Relaxed structures from a DFT study of interstitial F at the (112)[1-10] symmetric tilt grain boundary in C11b WSi2

They can include metastable forms and reference structures, such as a clean host or a free molecule. Learned potentials proposed many of the starting structures, and made any amorphous part.

A periodic cell (1 F, 112 Si and 56 W atoms), relaxed in r2SCAN with the first 20 atoms held:
169
Lattice="9.0838 0 0 4.5419 9.0292 0 0 0 28.2656" pbc="T T T"
W 1.135 0.499 0
W 5.677 0.499 0
W 5.677 5.014 0
W 10.219 5.014 0
Si 3.406 3.992 1.119
Si 7.948 3.992 1.119
Si 7.948 8.506 1.119
Si 12.49 8.506 1.119
Si 5.677 2.716 1.341
Si 10.219 2.716 1.341
Si 5.677 7.231 1.341
Si 10.219 7.231 1.341
Si 5.677 2.716 26.925
Si 10.219 2.716 26.925
Si 5.677 7.231 26.925
Si 10.219 7.231 26.925
Si 3.406 3.992 27.147
Si 7.948 3.992 27.147
Si 7.948 8.506 27.147
Si 12.49 8.506 27.147
W 3.406 1.677 2.208
W 7.948 1.677 2.208
W 3.406 6.192 2.208
W 7.948 6.192 2.208
Si 1.135 0.54 2.758
Si 5.677 0.539 2.758
Si 5.677 5.054 2.758
Si 10.219 5.054 2.758
Si 3.405 3.943 3.553
Si 7.948 3.943 3.553
Si 7.948 8.457 3.552
Si 12.489 8.457 3.552
W 5.677 2.806 4.093
W 10.218 2.807 4.092
W 5.677 7.321 4.09
W 10.219 7.321 4.091
Si 3.406 1.685 4.752
Si 7.947 1.685 4.752
Si 3.406 6.2 4.752
Si 7.947 6.2 4.752
Si 1.135 0.546 5.413
Si 5.676 0.545 5.415
Si 5.676 5.06 5.414
Si 10.218 5.06 5.415
W 3.406 3.946 6.098
W 7.946 3.946 6.098
W 7.948 8.461 6.096
W 12.489 8.461 6.096
Si 5.676 2.822 6.707
Si 10.218 2.825 6.709
Si 5.676 7.34 6.705
Si 10.218 7.339 6.709
Si 3.404 1.687 7.406
Si 7.948 1.687 7.406
Si 3.405 6.2 7.4
Si 7.948 6.2 7.4
W 1.134 0.569 8.01
W 5.676 0.565 8.017
W 5.676 5.08 8.014
W 10.218 5.082 8.019
Si 3.405 3.965 8.702
Si 7.947 3.965 8.702
Si 7.949 8.482 8.7
Si 12.487 8.482 8.7
Si 5.676 7.343 9.331
Si 5.676 2.821 9.357
Si 10.218 2.822 9.365
Si 10.218 7.338 9.354
W 3.402 1.703 10.022
W 7.95 1.703 10.022
W 3.409 6.223 10.015
W 7.943 6.223 10.015
Si 1.134 0.552 10.558
Si 5.676 0.564 10.566
Si 5.676 5.081 10.556
Si 10.218 5.087 10.567
Si 3.405 3.967 11.355
Si 7.947 3.967 11.355
Si 7.947 8.489 11.384
Si 12.489 8.489 11.384
W 5.676 2.82 11.898
W 10.218 2.838 11.915
W 5.676 7.334 11.887
W 10.218 7.341 11.898
Si 3.418 1.798 12.795
Si 7.934 1.798 12.795
Si 3.37 6.315 12.754
Si 7.982 6.315 12.754
Si 5.676 0.511 13.002
Si 1.134 0.561 12.997
Si 5.676 4.981 12.991
Si 10.217 5.036 13.012
W 3.438 4.032 14.133
W 7.912 4.032 14.133
F 5.677 7.198 14.133
W 8.083 8.567 14.133
W 12.354 8.566 14.132
Si 5.676 0.511 15.263
Si 1.135 0.561 15.269
Si 5.676 4.981 15.275
Si 10.217 5.036 15.253
Si 3.418 1.798 15.47
Si 7.934 1.798 15.47
Si 3.37 6.315 15.512
Si 7.982 6.315 15.512
W 5.676 2.819 16.367
W 10.218 2.838 16.35
W 5.675 7.333 16.379
W 10.218 7.341 16.367
Si 3.405 3.967 16.911
Si 7.947 3.967 16.911
Si 7.947 8.489 16.882
Si 12.488 8.489 16.882
Si 1.134 0.552 17.707
Si 5.676 0.564 17.7
Si 5.676 5.081 17.709
Si 10.218 5.087 17.699
W 3.402 1.703 18.244
W 7.949 1.703 18.244
W 3.409 6.223 18.25
W 7.943 6.223 18.25
Si 5.676 2.821 18.909
Si 10.217 2.822 18.901
Si 5.676 7.344 18.935
Si 10.218 7.338 18.911
Si 3.405 3.965 19.564
Si 7.946 3.965 19.564
Si 7.949 8.482 19.566
Si 12.486 8.482 19.566
W 5.676 0.565 20.249
W 10.218 5.082 20.247
W 1.134 0.569 20.256
W 5.676 5.08 20.251
Si 3.404 1.687 20.86
Si 7.947 1.688 20.86
Si 3.405 6.2 20.866
Si 7.947 6.2 20.866
Si 5.676 2.822 21.558
Si 10.218 2.825 21.556
Si 5.676 7.34 21.56
Si 10.218 7.339 21.557
W 3.406 3.946 22.168
W 7.946 3.947 22.168
W 7.947 8.461 22.169
W 12.488 8.461 22.169
Si 1.134 0.547 22.853
Si 5.676 0.545 22.851
Si 5.676 5.06 22.852
Si 10.218 5.06 22.85
Si 3.405 1.685 23.513
Si 7.947 1.685 23.513
Si 3.406 6.2 23.513
Si 7.947 6.2 23.513
W 5.677 2.806 24.172
W 10.218 2.807 24.173
W 5.676 7.322 24.175
W 10.218 7.321 24.174
Si 3.405 3.943 24.713
Si 7.948 3.943 24.713
Si 7.948 8.457 24.714
Si 12.489 8.457 24.714
Si 1.135 0.54 25.507
Si 5.677 0.54 25.507
Si 5.677 5.054 25.508
Si 10.219 5.054 25.507
W 3.406 1.677 26.058
W 7.948 1.677 26.058
W 3.406 6.192 26.057
W 7.948 6.192 26.058

A periodic cell (112 Si and 56 W atoms), relaxed in r2SCAN with the first 20 atoms held:
168
Lattice="9.0838 0 0 4.5419 9.0292 0 0 0 28.2656" pbc="T T T"
W 1.135 0.499 0
W 5.677 0.499 0
W 5.677 5.014 0
W 10.219 5.014 0
Si 3.406 3.992 1.119
Si 7.948 3.992 1.119
Si 7.948 8.506 1.119
Si 12.49 8.506 1.119
Si 5.677 2.716 1.341
Si 10.219 2.716 1.341
Si 5.677 7.231 1.341
Si 10.219 7.231 1.341
Si 5.677 2.716 26.925
Si 10.219 2.716 26.925
Si 5.677 7.231 26.925
Si 10.219 7.231 26.925
Si 3.406 3.992 27.147
Si 7.948 3.992 27.147
Si 7.948 8.506 27.147
Si 12.49 8.506 27.147
W 3.406 1.677 2.215
W 7.948 1.677 2.215
W 3.406 6.192 2.216
W 7.948 6.192 2.216
Si 1.135 0.54 2.767
Si 5.677 0.541 2.768
Si 5.677 5.055 2.77
Si 10.219 5.055 2.767
Si 3.406 3.942 3.562
Si 7.947 3.942 3.562
Si 7.947 8.457 3.561
Si 12.49 8.457 3.561
W 5.677 2.807 4.106
W 10.218 2.807 4.104
W 5.677 7.32 4.106
W 10.218 7.322 4.103
Si 3.406 1.686 4.765
Si 7.947 1.686 4.765
Si 3.406 6.2 4.766
Si 7.947 6.2 4.766
Si 1.134 0.545 5.429
Si 5.676 0.547 5.432
Si 5.676 5.061 5.443
Si 10.218 5.06 5.429
W 3.406 3.947 6.115
W 7.946 3.947 6.115
W 7.946 8.46 6.113
W 12.49 8.46 6.113
Si 5.676 2.828 6.728
Si 10.218 2.827 6.725
Si 5.676 7.338 6.726
Si 10.218 7.341 6.724
Si 3.406 1.69 7.421
Si 7.945 1.69 7.421
Si 3.406 6.199 7.423
Si 7.946 6.199 7.423
W 1.134 0.567 8.036
W 5.676 0.566 8.035
W 10.218 5.082 8.034
W 5.676 5.082 8.064
Si 3.409 3.971 8.73
Si 7.942 3.971 8.73
Si 7.947 8.483 8.718
Si 12.488 8.483 8.718
Si 5.676 2.844 9.381
Si 10.217 2.827 9.373
Si 5.675 7.317 9.364
Si 10.217 7.343 9.382
W 3.404 1.71 10.04
W 7.947 1.709 10.039
W 3.407 6.223 10.056
W 7.943 6.223 10.056
Si 1.134 0.577 10.576
Si 5.675 0.588 10.593
Si 10.217 5.072 10.571
Si 5.675 5.098 10.744
Si 3.431 3.976 11.405
Si 7.92 3.976 11.405
Si 7.951 8.491 11.369
Si 12.483 8.491 11.369
W 5.675 2.795 11.935
W 10.217 2.829 11.921
W 10.217 7.348 11.919
W 5.675 7.401 11.939
Si 3.384 6.255 12.743
Si 7.965 6.255 12.744
Si 3.381 1.763 12.776
Si 7.97 1.762 12.776
Si 5.675 0.513 13.014
Si 1.133 0.551 13.017
Si 10.217 5.036 13
W 3.251 3.948 14.132
W 8.1 3.947 14.132
Si 5.676 4.027 14.133
Si 5.671 6.393 14.132
W 7.919 8.501 14.132
W 12.515 8.5 14.132
Si 1.133 0.551 15.249
Si 5.675 0.513 15.252
Si 10.217 5.036 15.265
Si 3.381 1.763 15.489
Si 7.97 1.762 15.489
Si 3.384 6.255 15.522
Si 7.965 6.255 15.521
W 5.675 2.794 16.33
W 10.217 2.829 16.344
W 10.217 7.348 16.347
W 5.675 7.401 16.326
Si 3.431 3.976 16.861
Si 7.92 3.976 16.861
Si 7.951 8.491 16.897
Si 12.483 8.491 16.897
Si 5.676 5.098 17.521
Si 1.134 0.577 17.69
Si 5.675 0.588 17.672
Si 10.217 5.072 17.694
W 3.404 1.709 18.226
W 7.947 1.709 18.226
W 3.407 6.223 18.209
W 7.944 6.223 18.209
Si 5.676 2.843 18.885
Si 10.217 2.827 18.892
Si 5.676 7.316 18.902
Si 10.217 7.343 18.884
Si 3.409 3.971 19.535
Si 7.942 3.971 19.535
Si 7.947 8.483 19.547
Si 12.488 8.483 19.547
W 1.134 0.566 20.229
W 5.676 0.565 20.231
W 5.676 5.081 20.201
W 10.218 5.081 20.232
Si 3.407 1.69 20.844
Si 7.945 1.689 20.845
Si 3.406 6.199 20.843
Si 7.946 6.199 20.843
Si 5.676 2.828 21.537
Si 10.218 2.826 21.54
Si 5.676 7.338 21.539
Si 10.218 7.341 21.541
W 3.406 3.947 22.151
W 7.946 3.947 22.151
W 7.946 8.46 22.153
W 12.49 8.46 22.153
Si 1.135 0.545 22.837
Si 5.676 0.546 22.834
Si 5.676 5.061 22.823
Si 10.218 5.06 22.837
Si 3.406 1.686 23.5
Si 7.947 1.686 23.5
Si 3.406 6.2 23.5
Si 7.947 6.2 23.5
W 5.677 2.807 24.16
W 10.219 2.807 24.161
W 5.677 7.32 24.159
W 10.219 7.322 24.162
Si 3.406 3.942 24.704
Si 7.947 3.942 24.704
Si 7.947 8.457 24.705
Si 12.49 8.457 24.705
Si 1.135 0.54 25.498
Si 5.677 0.541 25.497
Si 5.677 5.056 25.495
Si 10.219 5.055 25.499
W 3.406 6.192 26.049
W 7.948 6.192 26.049
W 3.406 1.677 26.05
W 7.948 1.677 26.05

A slab (1 F, 112 Si and 56 W atoms), relaxed in r2SCAN with the first 20 atoms held:
169
Lattice="9.0838 0 0 4.5419 9.0292 0 0 0 40.47" pbc="T T F"
Si 5.676 2.762 17.906
Si 10.218 2.762 17.906
Si 5.676 7.276 17.906
Si 10.218 7.276 17.906
Si 3.405 4.038 18.129
Si 7.947 4.038 18.129
Si 7.947 8.552 18.129
Si 12.489 8.552 18.129
W 1.134 0.542 19.252
W 5.676 0.542 19.252
W 5.676 5.057 19.252
W 10.218 5.057 19.252
Si 3.405 4.036 20.371
Si 7.947 4.036 20.371
Si 7.947 8.551 20.371
Si 12.489 8.551 20.371
Si 5.676 2.761 20.596
Si 10.218 2.761 20.596
Si 5.676 7.275 20.596
Si 10.218 7.275 20.596
F 5.679 8.167 5.478
Si 3.398 2.199 6.506
Si 7.958 2.2 6.506
Si 3.349 6.534 6.611
Si 8.009 6.533 6.611
W 5.679 7.371 7.231
W 5.678 2.806 7.368
W 10.22 2.834 7.381
W 10.22 7.313 7.418
Si 7.965 8.496 7.947
Si 12.477 8.496 7.947
Si 3.416 4.027 7.962
Si 7.94 4.027 7.961
Si 5.678 5.145 8.421
Si 1.137 0.602 8.471
Si 5.678 0.593 8.492
Si 10.22 5.107 8.521
W 3.406 1.738 9.255
W 7.951 1.738 9.254
W 3.428 6.254 9.272
W 7.929 6.254 9.272
Si 5.678 2.861 9.875
Si 10.22 2.855 9.888
Si 5.678 7.365 9.877
Si 10.22 7.36 9.907
Si 3.414 3.994 10.53
Si 7.943 3.994 10.53
Si 7.947 8.512 10.524
Si 12.493 8.512 10.524
W 1.136 0.603 11.197
W 5.678 0.605 11.208
W 5.678 5.113 11.222
W 10.22 5.119 11.215
Si 3.407 1.727 11.836
Si 7.948 1.727 11.836
Si 3.411 6.24 11.846
Si 7.945 6.24 11.845
Si 5.678 2.863 12.526
Si 10.22 2.86 12.528
Si 5.678 7.376 12.52
Si 10.22 7.375 12.531
W 3.403 3.987 13.153
W 7.952 3.987 13.153
W 7.949 8.507 13.15
W 12.491 8.507 13.15
Si 1.135 0.59 13.812
Si 5.677 0.593 13.815
Si 5.677 5.107 13.809
Si 10.219 5.105 13.814
Si 3.406 1.728 14.489
Si 7.948 1.728 14.489
Si 3.407 6.242 14.492
Si 7.948 6.242 14.492
W 5.677 2.853 15.152
W 10.219 2.851 15.153
W 5.677 7.367 15.151
W 10.219 7.367 15.152
Si 3.406 3.987 15.691
Si 7.948 3.987 15.692
Si 7.947 8.503 15.691
Si 12.49 8.503 15.691
Si 1.135 0.586 16.48
Si 5.677 0.586 16.48
Si 5.677 5.1 16.48
Si 10.219 5.1 16.48
W 3.406 1.722 17.04
W 7.947 1.722 17.04
W 3.406 6.237 17.04
W 7.947 6.237 17.04
W 3.405 1.721 21.465
W 7.947 1.721 21.465
W 3.405 6.235 21.465
W 7.947 6.235 21.465
Si 1.134 0.585 22.018
Si 5.676 0.585 22.018
Si 5.676 5.099 22.018
Si 10.218 5.099 22.018
Si 3.405 3.987 22.809
Si 7.947 3.987 22.809
Si 7.947 8.501 22.809
Si 12.489 8.501 22.809
W 5.676 2.851 23.353
W 10.218 2.851 23.353
W 5.676 7.366 23.353
W 10.217 7.366 23.353
Si 3.405 1.73 24.011
Si 7.947 1.73 24.011
Si 3.405 6.244 24.011
Si 7.947 6.244 24.011
Si 1.134 0.592 24.684
Si 5.675 0.592 24.684
Si 5.676 5.106 24.684
Si 10.217 5.106 24.684
W 3.405 3.992 25.355
W 7.946 3.992 25.355
W 7.946 8.507 25.356
W 12.488 8.507 25.356
Si 5.675 2.869 25.975
Si 10.217 2.869 25.975
Si 5.675 7.383 25.975
Si 10.217 7.383 25.975
Si 3.404 1.731 26.66
Si 7.946 1.731 26.66
Si 3.404 6.246 26.66
Si 7.946 6.246 26.66
W 1.134 0.613 27.294
W 5.676 0.613 27.294
W 5.675 5.127 27.294
W 10.217 5.127 27.294
Si 3.405 4.001 27.958
Si 7.947 4.001 27.958
Si 7.946 8.515 27.958
Si 12.488 8.515 27.958
Si 5.675 2.863 28.621
Si 10.217 2.863 28.621
Si 5.675 7.378 28.621
Si 10.217 7.378 28.621
W 3.405 1.741 29.26
W 7.947 1.741 29.26
W 3.405 6.256 29.26
W 7.947 6.256 29.26
Si 1.134 0.618 29.923
Si 5.675 0.618 29.923
Si 5.676 5.132 29.923
Si 10.217 5.132 29.923
Si 3.405 3.991 30.586
Si 7.946 3.991 30.586
Si 7.947 8.505 30.586
Si 12.488 8.505 30.586
W 5.676 2.877 31.202
W 10.218 2.877 31.202
W 5.676 7.391 31.202
W 10.218 7.391 31.202
Si 3.405 1.74 31.985
Si 7.946 1.74 31.985
Si 3.405 6.254 31.985
Si 7.946 6.254 31.985
Si 1.134 0.632 32.477
Si 5.676 0.632 32.477
Si 5.675 5.147 32.477
Si 10.217 5.147 32.477
W 3.404 3.952 33.094
W 7.946 3.952 33.094
W 7.946 8.466 33.094
W 12.488 8.466 33.094
Si 5.675 3.354 33.967
Si 10.217 3.354 33.967
Si 5.675 7.869 33.967
Si 10.217 7.869 33.967

A slab (1 F, 112 Si and 56 W atoms), relaxed in r2SCAN with the first 20 atoms held:
169
Lattice="9.0838 0 0 4.5419 9.0292 0 0 0 40.47" pbc="T T F"
Si 5.676 2.762 17.906
Si 10.218 2.762 17.906
Si 5.676 7.276 17.906
Si 10.218 7.276 17.906
Si 3.405 4.038 18.129
Si 7.947 4.038 18.129
Si 7.947 8.552 18.129
Si 12.489 8.552 18.129
W 1.134 0.542 19.252
W 5.676 0.542 19.252
W 5.676 5.057 19.252
W 10.218 5.057 19.252
Si 3.405 4.036 20.371
Si 7.947 4.036 20.371
Si 7.947 8.551 20.371
Si 12.489 8.551 20.371
Si 5.676 2.761 20.596
Si 10.218 2.761 20.596
Si 5.676 7.275 20.596
Si 10.218 7.275 20.596
Si 3.404 2.214 6.501
Si 7.946 2.214 6.501
Si 3.404 6.728 6.501
Si 7.946 6.728 6.501
W 5.675 2.813 7.374
W 10.217 2.813 7.374
W 5.675 7.328 7.374
W 10.217 7.328 7.374
Si 3.404 4.011 7.985
Si 7.946 4.011 7.985
Si 7.946 8.526 7.985
Si 12.488 8.526 7.985
Si 1.133 0.601 8.485
Si 5.675 0.601 8.485
Si 5.675 5.116 8.484
Si 10.217 5.116 8.484
W 3.404 1.74 9.261
W 7.946 1.74 9.261
W 3.404 6.255 9.261
W 7.946 6.255 9.261
Si 5.675 2.853 9.885
Si 10.217 2.853 9.885
Si 5.675 7.368 9.885
Si 10.217 7.368 9.885
Si 3.404 3.996 10.536
Si 7.946 3.996 10.536
Si 7.946 8.511 10.536
Si 12.488 8.511 10.536
W 1.133 0.605 11.209
W 5.675 0.605 11.209
W 5.675 5.12 11.209
W 10.217 5.12 11.209
Si 3.404 1.729 11.841
Si 7.946 1.729 11.841
Si 3.404 6.243 11.841
Si 7.946 6.243 11.841
Si 5.675 2.862 12.528
Si 10.217 2.862 12.528
Si 5.675 7.377 12.528
Si 10.217 7.377 12.528
W 3.404 3.992 13.15
W 7.946 3.992 13.15
W 7.946 8.507 13.15
W 12.488 8.507 13.15
Si 1.133 0.593 13.814
Si 5.675 0.593 13.814
Si 5.675 5.108 13.814
Si 10.217 5.108 13.814
Si 3.404 1.728 14.491
Si 7.946 1.728 14.491
Si 3.405 6.243 14.491
Si 7.946 6.243 14.491
W 5.675 2.853 15.15
W 10.217 2.853 15.15
W 5.675 7.368 15.15
W 10.217 7.368 15.15
Si 3.404 3.989 15.692
Si 7.946 3.989 15.692
Si 7.946 8.503 15.692
Si 12.488 8.503 15.692
Si 1.134 0.586 16.48
Si 5.676 0.586 16.48
Si 5.676 5.101 16.48
Si 10.218 5.101 16.48
W 3.405 1.722 17.039
W 7.947 1.722 17.039
W 3.405 6.237 17.039
W 7.947 6.237 17.039
W 3.405 1.722 21.464
W 7.947 1.722 21.464
W 3.405 6.237 21.464
W 7.947 6.237 21.464
Si 1.134 0.586 22.019
Si 5.675 0.586 22.018
Si 5.676 5.101 22.018
Si 10.217 5.101 22.019
Si 3.404 3.989 22.809
Si 7.946 3.989 22.809
Si 7.946 8.503 22.809
Si 12.488 8.503 22.809
W 5.675 2.854 23.351
W 10.217 2.854 23.352
W 5.675 7.369 23.352
W 10.217 7.368 23.352
Si 3.404 1.733 24.011
Si 7.946 1.733 24.011
Si 3.404 6.247 24.011
Si 7.946 6.247 24.011
Si 1.133 0.595 24.685
Si 5.675 0.595 24.684
Si 5.675 5.11 24.684
Si 10.217 5.11 24.684
W 3.404 3.996 25.354
W 7.945 3.996 25.354
W 7.945 8.51 25.355
W 12.488 8.51 25.355
Si 5.674 2.873 25.976
Si 10.216 2.873 25.976
Si 5.675 7.387 25.977
Si 10.216 7.387 25.976
Si 3.403 1.735 26.659
Si 7.945 1.735 26.659
Si 3.403 6.25 26.662
Si 7.945 6.25 26.662
W 1.133 0.615 27.295
W 5.674 0.615 27.291
W 5.674 5.132 27.293
W 10.216 5.132 27.293
Si 3.403 4.005 27.957
Si 7.945 4.005 27.957
Si 7.945 8.519 27.959
Si 12.488 8.519 27.959
Si 5.674 2.866 28.618
Si 10.216 2.867 28.618
Si 5.674 7.384 28.629
Si 10.216 7.383 28.625
W 3.405 1.747 29.253
W 7.944 1.747 29.253
W 3.404 6.262 29.263
W 7.944 6.262 29.263
Si 1.132 0.629 29.939
Si 5.674 0.621 29.927
Si 5.674 5.133 29.921
Si 10.216 5.138 29.927
Si 3.403 3.994 30.585
Si 7.945 3.994 30.585
Si 7.942 8.513 30.586
Si 12.49 8.513 30.586
W 5.674 2.874 31.192
W 10.216 2.886 31.191
W 5.674 7.386 31.212
W 10.216 7.396 31.208
Si 3.391 1.74 31.98
Si 7.957 1.74 31.98
Si 3.402 6.259 32.001
Si 7.946 6.259 32.001
Si 1.133 0.628 32.507
Si 5.674 0.64 32.489
Si 5.675 5.123 32.46
Si 10.216 5.148 32.484
W 3.403 3.949 33.092
W 7.945 3.948 33.092
W 7.928 8.491 33.082
W 12.505 8.491 33.082
Si 10.216 3.329 33.948
Si 5.674 3.333 33.95
Si 5.674 7.757 34.022
Si 10.216 7.866 33.966
F 5.674 6.617 35.18

A slab (1 F, 112 Si and 56 W atoms), relaxed in r2SCAN with the first 20 atoms held:
169
Lattice="9.0838 0 0 4.5419 9.0292 0 0 0 40.47" pbc="T T F"
Si 5.676 2.762 17.906
Si 10.218 2.762 17.906
Si 5.676 7.276 17.906
Si 10.218 7.276 17.906
Si 3.405 4.038 18.129
Si 7.947 4.038 18.129
Si 7.947 8.552 18.129
Si 12.489 8.552 18.129
W 1.134 0.542 19.252
W 5.676 0.542 19.252
W 5.676 5.057 19.252
W 10.218 5.057 19.252
Si 3.405 4.036 20.371
Si 7.947 4.036 20.371
Si 7.947 8.551 20.371
Si 12.489 8.551 20.371
Si 5.676 2.761 20.596
Si 10.218 2.761 20.596
Si 5.676 7.275 20.596
Si 10.218 7.275 20.596
F 8.977 6.476 5.776
Si 3.404 6.726 6.5
Si 7.971 2.038 6.574
Si 3.42 2.09 6.567
Si 7.531 6.056 6.645
W 5.68 2.791 7.378
W 10.238 2.791 7.38
W 10.224 7.326 7.38
W 5.637 7.365 7.387
Si 7.97 4.032 7.832
Si 7.929 8.483 7.876
Si 3.407 3.993 7.962
Si 12.443 8.532 7.989
Si 1.159 0.604 8.517
Si 5.636 0.584 8.493
Si 5.647 5.112 8.498
Si 10.249 5.101 8.524
W 7.951 6.26 9.248
W 3.403 1.736 9.274
W 7.944 1.736 9.264
W 3.397 6.258 9.261
Si 5.683 2.844 9.881
Si 10.209 2.849 9.888
Si 5.675 7.368 9.891
Si 10.215 7.371 9.896
Si 3.406 3.99 10.533
Si 7.945 4.006 10.505
Si 7.942 8.514 10.508
Si 12.49 8.52 10.536
W 1.134 0.603 11.219
W 5.674 0.601 11.217
W 5.678 5.119 11.203
W 10.217 5.117 11.206
Si 3.407 1.726 11.845
Si 7.944 1.728 11.846
Si 3.404 6.242 11.838
Si 7.948 6.238 11.841
Si 5.677 2.863 12.526
Si 10.217 2.863 12.529
Si 5.677 7.375 12.529
Si 10.217 7.378 12.528
W 3.405 3.993 13.15
W 7.947 3.992 13.147
W 7.946 8.505 13.148
W 12.489 8.505 13.152
Si 1.134 0.592 13.817
Si 5.676 0.594 13.815
Si 5.676 5.106 13.812
Si 10.218 5.106 13.816
Si 3.405 1.728 14.491
Si 7.947 1.729 14.491
Si 3.405 6.242 14.491
Si 7.947 6.242 14.489
W 10.218 7.367 15.149
W 5.676 2.853 15.151
W 10.218 2.853 15.151
W 5.676 7.366 15.151
Si 3.405 3.989 15.691
Si 7.946 3.989 15.69
Si 7.947 8.503 15.69
Si 12.489 8.503 15.693
Si 1.135 0.585 16.481
Si 5.676 0.586 16.481
Si 5.676 5.1 16.48
Si 10.218 5.1 16.481
W 3.405 1.722 17.039
W 7.947 1.723 17.039
W 3.405 6.237 17.039
W 7.947 6.238 17.038
W 3.405 1.721 21.464
W 7.947 1.721 21.464
W 3.405 6.235 21.464
W 7.947 6.235 21.464
Si 1.134 0.585 22.018
Si 5.676 0.585 22.018
Si 5.676 5.1 22.018
Si 10.218 5.1 22.018
Si 3.405 3.987 22.809
Si 7.947 3.987 22.809
Si 7.947 8.502 22.809
Si 12.489 8.502 22.809
W 5.676 2.852 23.352
W 10.218 2.852 23.352
W 5.676 7.366 23.352
W 10.218 7.366 23.352
Si 3.405 1.73 24.01
Si 7.947 1.73 24.01
Si 3.405 6.245 24.01
Si 7.947 6.245 24.01
Si 1.134 0.592 24.683
Si 5.676 0.592 24.683
Si 5.676 5.107 24.683
Si 10.218 5.107 24.683
W 3.405 3.993 25.355
W 7.947 3.993 25.355
W 7.947 8.507 25.355
W 12.488 8.507 25.355
Si 5.676 2.869 25.975
Si 10.218 2.869 25.975
Si 5.676 7.384 25.975
Si 10.218 7.384 25.975
Si 3.405 1.732 26.66
Si 7.947 1.732 26.66
Si 3.405 6.247 26.66
Si 7.946 6.247 26.66
W 1.134 0.613 27.294
W 5.676 0.613 27.294
W 5.676 5.128 27.294
W 10.218 5.128 27.294
Si 3.405 4.001 27.957
Si 7.947 4.001 27.957
Si 7.947 8.516 27.957
Si 12.489 8.516 27.957
Si 5.676 2.864 28.621
Si 10.218 2.864 28.621
Si 5.676 7.379 28.621
Si 10.218 7.379 28.621
W 3.405 1.742 29.259
W 7.947 1.742 29.259
W 3.405 6.257 29.259
W 7.947 6.257 29.259
Si 1.134 0.618 29.922
Si 5.676 0.618 29.922
Si 5.676 5.133 29.922
Si 10.218 5.133 29.922
Si 3.405 3.991 30.586
Si 7.947 3.991 30.586
Si 7.947 8.506 30.586
Si 12.489 8.506 30.586
W 5.676 2.877 31.201
W 10.218 2.877 31.201
W 5.676 7.392 31.201
W 10.218 7.392 31.201
Si 3.405 1.741 31.984
Si 7.947 1.741 31.984
Si 3.405 6.255 31.984
Si 7.947 6.255 31.984
Si 1.134 0.633 32.476
Si 5.676 0.633 32.476
Si 5.676 5.148 32.476
Si 10.218 5.148 32.476
W 3.405 3.953 33.094
W 7.947 3.953 33.094
W 7.947 8.467 33.094
W 12.488 8.467 33.094
Si 5.676 3.355 33.966
Si 10.217 3.355 33.966
Si 5.675 7.87 33.966
Si 10.217 7.87 33.966
